Relaxed structures: P4/mmm Sr2Nb5O9(001) on P6/mmm NbB2(0001)

6 cells of Sr2Nb5O9(001) on 12 of NbB2(0001), with [120] along [11-20]; the film is strained by +1.9% and −4.8% in the plane and +1.1% along its normal. The learned potential PET-MAD placed the film on the substrate, for up to three pairs of terminations. DFT then relaxed up to 6 Å on each side of the interface, with the rest of the substrate held and the rest of the film rigid, and the same atoms of each slab alone.

The interface (96 B, 78 Nb, 54 O and 12 Sr atoms), relaxed in r2SCAN+rVV10:
240
Lattice="-9.2947 0 0 3.0982 -10.7326 0 0 0 38.4" pbc="T T F"
B -4.649 -9.843 7.23
B -1.551 -9.843 7.23
B 1.547 -9.843 7.23
B -6.197 -8.947 7.229
B -3.099 -8.947 7.229
B -0.001 -8.947 7.229
B -6.198 -7.16 7.23
B -3.1 -7.16 7.23
B -0.002 -7.16 7.23
B -4.648 -6.264 7.229
B -1.55 -6.264 7.229
B 1.548 -6.264 7.229
B -7.747 -4.476 7.23
B -4.649 -4.476 7.23
B -1.551 -4.476 7.23
B -6.197 -3.581 7.229
B -3.099 -3.581 7.229
B -0.001 -3.581 7.229
B -6.198 -1.793 7.23
B -3.1 -1.793 7.23
B -0.002 -1.793 7.23
B -7.746 -0.898 7.229
B -4.648 -0.898 7.229
B -1.55 -0.898 7.229
Nb -4.649 -8.053 8.861
Nb -1.55 -8.053 8.861
Nb 1.548 -8.053 8.861
Nb -6.198 -5.37 8.861
Nb -3.099 -5.37 8.861
Nb -0.001 -5.37 8.861
Nb -7.747 -2.687 8.861
Nb -4.649 -2.687 8.861
Nb -1.55 -2.687 8.861
Nb -6.198 -0.003 8.861
Nb -3.099 -0.003 8.861
Nb -0.001 -0.003 8.861
B -4.648 -9.84 10.533
B -1.55 -9.84 10.533
B 1.548 -9.84 10.533
B -6.197 -8.946 10.533
B -3.098 -8.946 10.533
B 0 -8.946 10.533
B -6.197 -7.157 10.533
B -3.099 -7.157 10.533
B -0.001 -7.157 10.533
B -4.648 -6.263 10.533
B -1.549 -6.263 10.533
B 1.549 -6.263 10.533
B -7.747 -4.473 10.533
B -4.648 -4.473 10.533
B -1.55 -4.473 10.533
B -6.197 -3.58 10.533
B -3.098 -3.58 10.533
B 0 -3.58 10.533
B -6.197 -1.79 10.533
B -3.099 -1.79 10.533
B -0.001 -1.79 10.533
B -7.746 -0.896 10.533
B -4.648 -0.896 10.533
B -1.549 -0.896 10.533
Nb -4.647 -8.049 12.192
Nb -1.549 -8.049 12.192
Nb 1.549 -8.049 12.192
Nb -6.196 -5.366 12.192
Nb -3.098 -5.366 12.192
Nb 0 -5.366 12.192
Nb -7.746 -2.683 12.192
Nb -4.647 -2.683 12.192
Nb -1.549 -2.683 12.192
Nb -6.196 0 12.192
Nb -3.098 0 12.192
Nb 0 0 12.192
B -4.647 -9.838 13.851
B -1.549 -9.838 13.851
B 1.549 -9.838 13.851
B -6.197 -8.944 13.851
B -3.098 -8.944 13.851
B 0 -8.944 13.851
B -6.197 -7.155 13.851
B -3.098 -7.155 13.851
B 0 -7.155 13.851
B -4.647 -6.261 13.851
B -1.549 -6.261 13.851
B 1.549 -6.261 13.851
B -7.746 -4.472 13.851
B -4.647 -4.472 13.851
B -1.549 -4.472 13.851
B -6.196 -3.578 13.851
B -3.098 -3.578 13.851
B 0 -3.578 13.851
B -6.197 -1.789 13.851
B -3.098 -1.789 13.851
B 0 -1.789 13.851
B -7.746 -0.894 13.851
B -4.647 -0.894 13.851
B -1.549 -0.894 13.851
Nb -3.103 -10.73 15.501
Nb -4.649 -8.046 15.507
Nb -1.57 -8.036 15.493
Nb 1.543 -8.04 15.469
Nb -6.203 -5.354 15.5
Nb -3.103 -5.359 15.529
Nb -0.009 -5.361 15.518
Nb -7.738 -2.688 15.529
Nb -4.646 -2.691 15.495
Nb -1.53 -2.699 15.514
Nb -9.27 -0.014 15.498
Nb -3.094 -0.006 15.476
B 1.611 -9.873 17.091
B -1.58 -9.799 17.143
B -6.177 -8.969 17.146
B -0.066 -8.903 17.106
B -6.22 -7.147 17.139
B -3.047 -1.813 17.147
B -4.649 -0.888 17.119
B -4.63 -9.841 17.221
B -3.115 -8.917 17.213
B -0.052 -7.144 17.167
B -1.581 -6.251 17.245
B 1.532 -6.259 17.163
B -4.676 -6.243 17.213
B -7.746 -4.473 17.238
B -4.669 -4.447 17.202
B -6.186 -3.572 17.212
B -3.087 -3.572 17.219
B -6.18 -1.781 17.217
B 0.047 -1.814 17.238
B -1.474 -0.933 17.163
B -3.131 -7.132 17.271
B -1.548 -4.477 17.261
B 0.02 -3.6 17.287
B -7.714 -0.903 17.268
Nb 0.029 -10.706 18.48
Nb 1.509 -8.11 18.543
Nb -4.779 -8.042 18.745
Nb -4.585 -2.57 18.739
Nb -2.979 -10.67 18.762
Nb -1.636 -8.012 18.828
Nb 0.009 -5.5 18.812
Nb -6.247 -5.404 18.775
Nb -3.199 -5.279 18.799
Nb -1.487 -2.696 18.809
Nb -9.242 -0.015 18.785
Nb -7.64 -2.715 18.853
Nb -3.378 -0.116 20.914
Nb 1.834 -7.343 20.998
O -6.433 -5.541 21.023
Nb -5.454 -3.762 21.033
O -2.234 -10.32 21.126
Nb -3.863 -9.149 21.101
O -5.546 -8.045 21.146
O 0.155 -6.173 21.128
Nb -1.773 -5.56 21.112
O -3.67 -4.839 21.1
O -7.324 -2.841 21.063
O -4.311 -2.05 21.095
Nb 0.14 -1.883 21.136
O -2.486 -7.532 21.182
O -1.022 -3.604 21.205
O -8.295 -0.031 21.212
O 0.694 -9.058 21.368
O -1.666 -1.017 21.425
Nb -2.078 -10.043 23.237
O -4.643 -6.441 23.247
Nb -0.005 -6.414 23.243
Nb -6.461 -5.528 23.17
Nb -3.633 -4.657 23.221
O 1.011 -4.631 23.227
Nb -7.27 -2.853 23.183
Nb -4.448 -2.012 23.203
O -6.24 -1.073 23.228
Nb -5.691 -8.203 23.251
O -1.028 -8.237 23.336
Nb -2.82 -7.349 23.251
Nb -0.811 -3.727 23.274
O -2.627 -2.846 23.326
Nb -8.041 -0.163 23.297
O 2.557 -9.994 23.354
Nb 0.785 -9.071 23.366
Nb -1.61 -1.044 23.401
Nb -3.887 -9.115 25.248
Nb -1.824 -5.537 25.244
Nb -5.446 -3.745 25.219
Nb 1.796 -7.308 25.261
Nb 0.234 -1.961 25.268
Nb -3.385 -0.17 25.29
O -2.101 -10.037 25.405
O -5.68 -8.18 25.421
O -2.83 -7.339 25.414
O 0.006 -6.389 25.411
O -6.474 -5.527 25.355
O -3.654 -4.667 25.391
O -0.809 -3.746 25.438
O -7.25 -2.862 25.366
O -4.415 -1.962 25.4
O -8.025 -0.168 25.449
O 0.741 -9.096 25.527
O -1.575 -1.063 25.55
Sr 2.572 -10 27.181
Sr -1.042 -8.211 27.181
Sr -4.657 -6.423 27.181
Sr 1.023 -4.634 27.181
Sr -2.592 -2.845 27.181
Sr -6.206 -1.056 27.181
O -3.901 -9.118 27.389
O 1.78 -7.329 27.389
O -1.835 -5.54 27.389
O -5.45 -3.752 27.389
O 0.23 -1.963 27.389
O -3.384 -0.174 27.389
O -2.082 -9.999 29.36
Nb -3.891 -9.108 29.355
O 0.753 -9.112 29.362
O -5.697 -8.21 29.36
O -2.862 -7.324 29.362
Nb 1.789 -7.319 29.355
O -0.017 -6.421 29.36
O -6.476 -5.535 29.362
Nb -1.825 -5.53 29.355
O -3.631 -4.632 29.36
Nb -5.44 -3.741 29.355
O -0.796 -3.746 29.362
O -7.246 -2.844 29.36
O -4.411 -1.957 29.362
Nb 0.24 -1.952 29.355
O -1.566 -1.055 29.36
O -8.025 -0.169 29.362
Nb -3.374 -0.164 29.355
Sr 2.58 -9.988 31.04
Sr -1.035 -8.199 31.04
Sr -4.649 -6.41 31.04
Sr 1.031 -4.622 31.04
Sr -2.584 -2.833 31.04
Sr -6.198 -1.044 31.04
O -3.913 -9.133 31.328
O 1.768 -7.345 31.328
O -1.847 -5.556 31.328
O -5.462 -3.767 31.328
O 0.218 -1.978 31.328
O -3.396 -0.19 31.328

The strained slab of P4/mmm Sr2Nb5O9(001) alone (30 Nb, 54 O and 12 Sr atoms), relaxed in r2SCAN+rVV10:
96
Lattice="-9.2947 0 0 3.0982 -10.7326 0 0 0 24" pbc="T T F"
O -2.029 -9.99 6.934
O 0.811 -9.095 6.946
O -5.644 -8.201 6.934
O -2.805 -7.305 6.946
O 0.036 -6.413 6.934
O -6.418 -5.518 6.946
O -3.578 -4.624 6.934
O -0.739 -3.728 6.946
O -7.193 -2.836 6.934
O -4.352 -1.941 6.947
O -1.513 -1.047 6.934
O -7.968 -0.151 6.946
Nb -3.836 -9.095 7.029
Nb 1.844 -7.306 7.028
Nb -1.77 -5.517 7.028
Nb -5.385 -3.728 7.029
Nb 0.295 -1.94 7.028
Nb -3.319 -0.151 7.028
Nb -2.029 -9.99 9.006
Nb 0.811 -9.096 8.999
Nb -5.644 -8.201 9.006
Nb -2.804 -7.307 8.999
Nb 0.037 -6.412 9.006
Nb -6.418 -5.518 8.999
Nb -3.578 -4.623 9.006
Nb -0.738 -3.729 8.999
Nb -7.193 -2.835 9.006
Nb -4.353 -1.941 8.999
Nb -1.512 -1.046 9.006
Nb -7.968 -0.151 8.999
O 2.618 -9.99 9.111
O -0.997 -8.201 9.111
O -4.611 -6.412 9.11
O 1.069 -4.623 9.111
O -2.546 -2.834 9.111
O -6.16 -1.046 9.111
Nb -3.838 -9.096 11.052
Nb 1.842 -7.307 11.052
Nb -1.772 -5.518 11.052
Nb -5.387 -3.73 11.052
Nb 0.293 -1.941 11.052
Nb -3.321 -0.152 11.052
O -2.03 -9.989 11.182
O 0.81 -9.096 11.195
O -5.645 -8.2 11.182
O -2.805 -7.307 11.195
O 0.036 -6.412 11.182
O -6.419 -5.519 11.195
O -3.579 -4.623 11.182
O -0.739 -3.73 11.195
O -7.194 -2.834 11.182
O -4.354 -1.941 11.195
O -1.514 -1.046 11.182
O -7.968 -0.152 11.195
Sr 2.627 -9.984 12.945
Sr -0.987 -8.195 12.945
Sr -4.602 -6.406 12.945
Sr 1.078 -4.618 12.945
Sr -2.537 -2.829 12.945
Sr -6.151 -1.04 12.945
O -3.846 -9.102 13.153
O 1.835 -7.313 13.153
O -1.78 -5.524 13.153
O -5.395 -3.735 13.153
O 0.285 -1.946 13.153
O -3.329 -0.158 13.153
O -2.027 -9.982 15.124
Nb -3.836 -9.091 15.119
O 0.808 -9.096 15.126
O -5.642 -8.194 15.124
O -2.807 -7.307 15.126
Nb 1.844 -7.303 15.119
O 0.038 -6.405 15.124
O -6.421 -5.518 15.126
Nb -1.77 -5.514 15.119
O -3.576 -4.616 15.124
Nb -5.385 -3.725 15.119
O -0.741 -3.73 15.126
O -7.191 -2.827 15.124
O -4.356 -1.941 15.126
Nb 0.295 -1.936 15.119
O -1.511 -1.038 15.124
O -7.97 -0.152 15.126
Nb -3.319 -0.147 15.119
Sr 2.635 -9.972 16.804
Sr -0.98 -8.183 16.804
Sr -4.594 -6.394 16.804
Sr 1.086 -4.605 16.804
Sr -2.529 -2.817 16.804
Sr -6.143 -1.028 16.804
O -3.858 -9.117 17.092
O 1.823 -7.328 17.092
O -1.792 -5.54 17.092
O -5.407 -3.751 17.092
O 0.273 -1.962 17.092
O -3.341 -0.173 17.092

The interface (96 B, 78 Nb, 54 O and 12 Sr atoms), relaxed in r2SCAN+rVV10:
240
Lattice="-9.2947 0 0 3.0982 -10.7326 0 0 0 38.4" pbc="T T F"
Nb -4.645 -8.049 7.094
Nb -1.547 -8.049 7.094
Nb 1.551 -8.049 7.094
Nb -6.194 -5.366 7.094
Nb -3.096 -5.366 7.094
Nb 0.002 -5.366 7.094
Nb -7.743 -2.683 7.094
Nb -4.645 -2.683 7.094
Nb -1.547 -2.683 7.094
Nb -9.292 0.001 7.094
Nb -6.194 0.001 7.094
Nb -3.096 0.001 7.094
B -4.647 -9.838 8.587
B -1.549 -9.838 8.587
B 1.55 -9.838 8.587
B -6.196 -8.944 8.588
B -3.098 -8.944 8.588
B 0 -8.944 8.588
B -6.196 -7.154 8.587
B -3.098 -7.154 8.587
B 0 -7.154 8.587
B -4.647 -6.261 8.588
B -1.549 -6.261 8.588
B 1.549 -6.261 8.588
B -7.745 -4.471 8.587
B -4.647 -4.471 8.587
B -1.549 -4.471 8.587
B -6.196 -3.578 8.588
B -3.098 -3.578 8.588
B 0 -3.578 8.588
B -6.196 -1.788 8.587
B -3.098 -1.788 8.587
B 0 -1.788 8.587
B -7.745 -0.895 8.588
B -4.647 -0.895 8.588
B -1.549 -0.895 8.588
Nb -4.646 -8.049 10.314
Nb -1.548 -8.049 10.314
Nb 1.55 -8.049 10.314
Nb -6.195 -5.366 10.314
Nb -3.097 -5.366 10.314
Nb 0.001 -5.366 10.314
Nb -7.744 -2.683 10.314
Nb -4.646 -2.683 10.314
Nb -1.548 -2.683 10.314
Nb -9.293 0 10.314
Nb -6.195 0 10.314
Nb -3.097 0 10.314
B -4.647 -9.838 11.952
B -1.549 -9.838 11.952
B 1.549 -9.838 11.952
B -6.197 -8.944 11.952
B -3.098 -8.944 11.952
B 0 -8.944 11.952
B -6.197 -7.155 11.952
B -3.098 -7.155 11.952
B 0 -7.155 11.952
B -4.647 -6.261 11.952
B -1.549 -6.261 11.952
B 1.549 -6.261 11.952
B -7.746 -4.472 11.952
B -4.647 -4.472 11.952
B -1.549 -4.472 11.952
B -6.196 -3.578 11.952
B -3.098 -3.578 11.952
B 0 -3.578 11.952
B -6.197 -1.789 11.952
B -3.098 -1.789 11.952
B 0 -1.789 11.952
B -7.746 -0.894 11.952
B -4.647 -0.894 11.952
B -1.549 -0.894 11.952
Nb -4.647 -8.049 13.612
Nb -1.549 -8.049 13.612
Nb 1.549 -8.049 13.612
Nb -6.196 -5.366 13.612
Nb -3.098 -5.366 13.612
Nb 0 -5.366 13.612
Nb -7.746 -2.683 13.612
Nb -4.647 -2.683 13.612
Nb -1.549 -2.683 13.612
Nb -6.196 0 13.612
Nb -3.098 0 13.612
Nb 0 0 13.612
B -4.646 -9.836 15.279
B -1.546 -9.838 15.279
B 1.55 -9.839 15.269
B -6.194 -8.942 15.278
B -3.098 -8.947 15.271
B 0.001 -8.945 15.279
B -6.195 -7.152 15.273
B -3.097 -7.157 15.273
B 0 -7.15 15.284
B -4.649 -6.261 15.271
B -1.547 -6.261 15.273
B 1.552 -6.258 15.278
B -7.746 -4.475 15.278
B -4.65 -4.471 15.275
B -1.549 -4.47 15.27
B -6.195 -3.583 15.286
B -3.101 -3.575 15.274
B -0.001 -3.58 15.272
B -6.195 -1.789 15.278
B -3.099 -1.786 15.274
B -0.001 -1.791 15.279
B -7.745 -0.895 15.27
B -4.649 -0.895 15.281
B -1.55 -0.897 15.281
Nb -3.099 -10.721 16.899
Nb -1.554 -8.059 16.915
Nb -4.649 -8.045 16.887
Nb 1.557 -8.043 16.895
Nb -6.194 -5.375 16.92
Nb -3.099 -5.365 16.852
Nb -0.004 -5.359 16.902
Nb -7.749 -2.688 16.898
Nb -4.646 -2.675 16.921
Nb -1.545 -2.689 16.892
Nb -9.293 0.001 16.883
Nb -3.095 -0.011 16.905
B -7.741 -0.899 18.546
B -4.655 -9.857 18.574
B -1.551 -9.825 18.597
B 1.549 -9.834 18.55
B -6.199 -8.957 18.564
B -3.124 -8.936 18.592
B 0.027 -8.941 18.601
B -6.181 -7.174 18.596
B -0.003 -7.166 18.58
B -3.086 -7.14 18.619
B -1.568 -6.258 18.572
B 1.547 -6.279 18.601
B -4.629 -6.238 18.604
B -7.748 -4.453 18.599
B -4.629 -4.476 18.585
B -1.564 -4.495 18.592
B -6.202 -3.569 18.606
B -3.108 -3.592 18.617
B -0.01 -3.565 18.585
B -6.221 -1.793 18.594
B -3.073 -1.795 18.594
B 0.009 -1.78 18.56
B -4.644 -0.902 18.599
B -1.538 -0.879 18.576
Nb -3.063 -5.352 20.373
Nb -5.081 -8.857 20.657
Nb -1.024 -1.815 20.678
Nb -1.503 -10.709 20.79
Nb 0.564 -7.135 20.84
Nb -6.663 -3.553 20.931
O -6.16 -10.714 21.166
O -3.313 -9.876 21.226
O -6.948 -8.073 21.223
O -4.112 -7.177 21.227
O -1.26 -6.191 21.175
O -7.691 -5.357 21.233
O -4.825 -4.492 21.188
O -1.992 -3.497 21.224
O -8.467 -2.614 21.207
O -2.798 -0.797 21.242
O -0.511 -8.897 21.267
O -5.574 -1.777 21.252
Nb -6.148 -10.705 23.117
Nb -3.314 -9.809 23.229
O 1.334 -9.817 23.246
Nb -6.918 -8.043 23.229
O -2.278 -8.022 23.212
Nb -4.086 -7.144 23.215
O -5.892 -6.252 23.229
Nb -1.26 -6.22 23.16
Nb -7.691 -5.341 23.229
Nb -4.836 -4.463 23.171
O -0.2 -4.437 23.219
Nb -2.005 -3.54 23.212
O -3.816 -2.66 23.224
Nb -8.461 -2.648 23.218
Nb -5.633 -1.782 23.248
O -7.433 -0.863 23.234
Nb -2.78 -0.87 23.244
Nb -0.465 -8.902 23.257
Nb -1.5 -10.708 25.225
Nb -5.119 -8.927 25.218
Nb 0.56 -7.126 25.219
Nb -3.047 -5.344 25.215
Nb -6.656 -3.559 25.219
Nb -0.976 -1.762 25.216
O -6.142 -10.711 25.39
O -3.315 -9.821 25.417
O -0.479 -8.91 25.443
O -6.923 -8.027 25.421
O -4.077 -7.136 25.417
O -1.244 -6.222 25.387
O -7.695 -5.344 25.42
O -4.849 -4.461 25.395
O -2.016 -3.552 25.416
O -8.467 -2.657 25.411
O -5.618 -1.774 25.437
O -2.778 -0.861 25.427
Sr 1.352 -9.809 27.151
Sr -2.263 -8.02 27.151
Sr -5.877 -6.231 27.151
Sr -0.197 -4.442 27.151
Sr -3.812 -2.653 27.151
Sr -7.427 -0.865 27.151
O -1.506 -10.715 27.359
O -5.121 -8.926 27.359
O 0.559 -7.137 27.359
O -3.055 -5.349 27.359
O -6.67 -3.56 27.359
O -0.99 -1.771 27.359
O -6.148 -10.709 29.332
Nb -1.497 -10.705 29.325
O -3.303 -9.807 29.33
Nb -5.111 -8.916 29.325
O -0.467 -8.921 29.332
O -6.917 -8.018 29.33
O -4.082 -7.132 29.332
Nb 0.569 -7.127 29.325
O -1.237 -6.229 29.33
O -7.697 -5.343 29.332
Nb -3.046 -5.338 29.325
O -4.852 -4.441 29.33
O -2.017 -3.554 29.332
Nb -6.66 -3.55 29.325
O -8.466 -2.652 29.33
O -5.631 -1.766 29.332
Nb -0.98 -1.761 29.325
O -2.786 -0.863 29.33
Sr 1.36 -9.796 31.01
Sr -2.255 -8.008 31.01
Sr -5.87 -6.219 31.01
Sr -0.189 -4.43 31.01
Sr -3.804 -2.641 31.01
Sr -7.419 -0.852 31.01
O -1.518 -10.731 31.298
O -5.133 -8.942 31.298
O 0.547 -7.153 31.298
O -3.067 -5.364 31.298
O -6.682 -3.575 31.298
O -1.002 -1.787 31.298

The interface (96 B, 78 Nb, 54 O and 12 Sr atoms), relaxed in r2SCAN+rVV10:
240
Lattice="-9.2947 0 0 3.0982 -10.7326 0 0 0 38.4" pbc="T T F"
Nb -4.645 -8.049 6.943
Nb -1.547 -8.049 6.943
Nb 1.551 -8.049 6.943
Nb -6.194 -5.366 6.943
Nb -3.096 -5.366 6.943
Nb 0.002 -5.366 6.943
Nb -7.743 -2.683 6.943
Nb -4.645 -2.683 6.943
Nb -1.547 -2.683 6.943
Nb -9.292 0.001 6.943
Nb -6.194 0.001 6.943
Nb -3.096 0.001 6.943
B -4.647 -9.838 8.436
B -1.549 -9.838 8.436
B 1.55 -9.838 8.436
B -6.196 -8.944 8.438
B -3.098 -8.944 8.438
B 0 -8.944 8.438
B -6.196 -7.154 8.436
B -3.098 -7.154 8.436
B 0 -7.154 8.436
B -4.647 -6.261 8.438
B -1.549 -6.261 8.438
B 1.549 -6.261 8.438
B -7.745 -4.471 8.436
B -4.647 -4.471 8.436
B -1.549 -4.471 8.436
B -6.196 -3.578 8.438
B -3.098 -3.578 8.438
B 0 -3.578 8.438
B -6.196 -1.788 8.436
B -3.098 -1.788 8.436
B 0 -1.788 8.436
B -7.745 -0.895 8.438
B -4.647 -0.895 8.438
B -1.549 -0.895 8.438
Nb -4.646 -8.049 10.163
Nb -1.548 -8.049 10.163
Nb 1.55 -8.049 10.163
Nb -6.195 -5.366 10.163
Nb -3.097 -5.366 10.163
Nb 0.001 -5.366 10.163
Nb -7.744 -2.683 10.163
Nb -4.646 -2.683 10.163
Nb -1.548 -2.683 10.163
Nb -9.293 0 10.163
Nb -6.195 0 10.163
Nb -3.097 0 10.163
B -4.647 -9.838 11.801
B -1.549 -9.838 11.801
B 1.549 -9.838 11.801
B -6.197 -8.944 11.801
B -3.098 -8.944 11.801
B 0 -8.944 11.801
B -6.197 -7.155 11.801
B -3.098 -7.155 11.801
B 0 -7.155 11.801
B -4.647 -6.261 11.801
B -1.549 -6.261 11.801
B 1.549 -6.261 11.801
B -7.746 -4.472 11.801
B -4.647 -4.472 11.801
B -1.549 -4.472 11.801
B -6.196 -3.578 11.801
B -3.098 -3.578 11.801
B 0 -3.578 11.801
B -6.197 -1.789 11.801
B -3.098 -1.789 11.801
B 0 -1.789 11.801
B -7.746 -0.894 11.801
B -4.647 -0.894 11.801
B -1.549 -0.894 11.801
Nb -4.647 -8.049 13.461
Nb -1.549 -8.049 13.461
Nb 1.549 -8.049 13.461
Nb -6.196 -5.366 13.461
Nb -3.098 -5.366 13.461
Nb 0 -5.366 13.461
Nb -7.746 -2.683 13.461
Nb -4.647 -2.683 13.461
Nb -1.549 -2.683 13.461
Nb -6.196 0 13.461
Nb -3.098 0 13.461
Nb 0 0 13.461
B -4.644 -9.841 15.126
B -1.55 -9.838 15.125
B 1.552 -9.84 15.126
B -6.193 -8.945 15.124
B -3.097 -8.944 15.124
B -0.001 -8.943 15.123
B -6.196 -7.156 15.124
B -3.098 -7.157 15.123
B -0.002 -7.155 15.123
B -4.648 -6.26 15.125
B -1.55 -6.26 15.125
B 1.548 -6.26 15.126
B -7.746 -4.472 15.128
B -4.65 -4.471 15.127
B -1.55 -4.472 15.123
B -6.196 -3.579 15.129
B -3.1 -3.577 15.127
B 0.001 -3.578 15.124
B -6.195 -1.79 15.128
B -3.099 -1.789 15.128
B 0.002 -1.791 15.125
B -7.743 -0.895 15.125
B -4.646 -0.895 15.127
B -1.547 -0.896 15.126
Nb 0 -10.728 16.741
Nb -4.644 -8.052 16.742
Nb 1.547 -8.05 16.734
Nb -1.549 -8.047 16.744
Nb -6.199 -5.37 16.75
Nb -3.1 -5.367 16.734
Nb -0.005 -5.367 16.743
Nb -7.743 -2.684 16.744
Nb -1.545 -2.686 16.741
Nb -9.286 -0.005 16.745
Nb -6.192 -0.003 16.743
Nb -4.651 -2.682 16.758
B -4.641 -9.84 18.434
B -1.539 -9.835 18.427
B 1.553 -9.841 18.416
B -6.201 -8.94 18.381
B -3.096 -8.943 18.415
B 0.006 -8.936 18.425
B -6.201 -7.166 18.411
B -3.101 -7.151 18.427
B 0.003 -7.161 18.404
B -4.652 -6.261 18.422
B 1.543 -6.266 18.422
B -7.749 -4.486 18.421
B -4.656 -4.476 18.409
B -1.56 -4.477 18.426
B -6.201 -3.583 18.448
B -3.097 -3.571 18.411
B 0.001 -3.575 18.417
B -3.094 -1.784 18.403
B -0.002 -1.798 18.438
B -7.738 -0.896 18.445
B -4.636 -0.888 18.441
B -1.547 -0.886 18.385
B -1.556 -6.255 18.46
B -6.195 -1.796 18.472
Sr -3.391 -5.163 20.905
Sr -2.824 -10.588 20.954
Sr -7.836 -3.214 21.03
Sr -1.933 -1.515 21.114
Sr -5.875 -8.77 21.158
Sr 0.079 -7.149 21.253
O -3.362 -8.039 21.411
O -4.163 -2.756 21.437
O 0.994 -9.603 21.506
O -6.773 -6.482 21.477
O -1.068 -3.916 21.456
O -8.412 -0.626 21.463
O -6.373 -1.621 23.047
O -1.999 -6.099 23.121
O -1.215 -8.78 23.174
Nb -3.047 -7.897 23.232
O 0.813 -5.2 23.19
Nb -4.591 -2.545 23.207
Nb 0.577 -9.683 23.324
Nb -6.634 -6.07 23.273
O -5.664 -4.312 23.321
Nb -0.997 -4.313 23.29
O -3.499 -0.758 23.284
Nb -8.245 -0.74 23.345
O -4.084 -9.695 23.436
O -4.849 -6.978 23.509
O 0.101 -2.52 23.487
O 1.552 -7.891 23.586
O -2.785 -3.469 23.649
O 2.393 -10.592 23.667
Sr -2.278 -10.588 25.312
O 0.417 -9.716 25.316
Sr -5.862 -8.749 25.278
O -2.933 -7.876 25.261
Sr -0.167 -7.009 25.347
O -6.722 -6.034 25.296
Sr -3.839 -5.213 25.284
O -0.878 -4.428 25.288
Sr -7.43 -3.432 25.334
O -4.693 -2.466 25.261
Sr -1.826 -1.657 25.291
O -7.994 -0.802 25.311
O 2.387 -10.586 27.228
O -4.065 -9.691 27.23
O -1.228 -8.797 27.228
O 1.615 -7.903 27.23
O -4.842 -7.008 27.228
O -2 -6.114 27.23
O 0.838 -5.22 27.228
O -5.614 -4.325 27.23
O -2.777 -3.431 27.228
O 0.066 -2.536 27.23
O -6.392 -1.642 27.228
O -3.549 -0.748 27.23
Nb 0.582 -9.69 27.359
Nb -3.033 -7.901 27.359
Nb -6.648 -6.112 27.359
Nb -0.968 -4.324 27.359
Nb -4.582 -2.535 27.359
Nb -8.197 -0.746 27.359
O -2.259 -10.585 29.28
O -5.874 -8.796 29.28
O -0.194 -7.007 29.28
O -3.808 -5.218 29.28
O -7.423 -3.43 29.28
O -1.743 -1.641 29.28
Nb 2.393 -10.587 29.42
Nb -4.069 -9.693 29.431
Nb -1.222 -8.798 29.42
Nb 1.611 -7.905 29.431
Nb -4.836 -7.009 29.42
Nb -2.003 -6.116 29.431
Nb 0.844 -5.22 29.42
Nb -5.618 -4.327 29.431
Nb -2.771 -3.432 29.42
Nb 0.062 -2.538 29.431
Nb -6.385 -1.643 29.42
Nb -3.552 -0.749 29.431
Nb 0.584 -9.684 31.39
Nb -3.031 -7.895 31.39
Nb -6.646 -6.106 31.39
Nb -0.965 -4.317 31.39
Nb -4.58 -2.529 31.39
Nb -8.195 -0.74 31.39
O 2.389 -10.585 31.509
O -4.066 -9.688 31.491
O -1.226 -8.796 31.509
O 1.614 -7.899 31.491
O -4.841 -7.007 31.509
O -2.001 -6.111 31.491
O 0.84 -5.219 31.509
O -5.615 -4.322 31.491
O -2.775 -3.43 31.509
O 0.065 -2.533 31.491
O -6.39 -1.641 31.509
O -3.55 -0.744 31.491
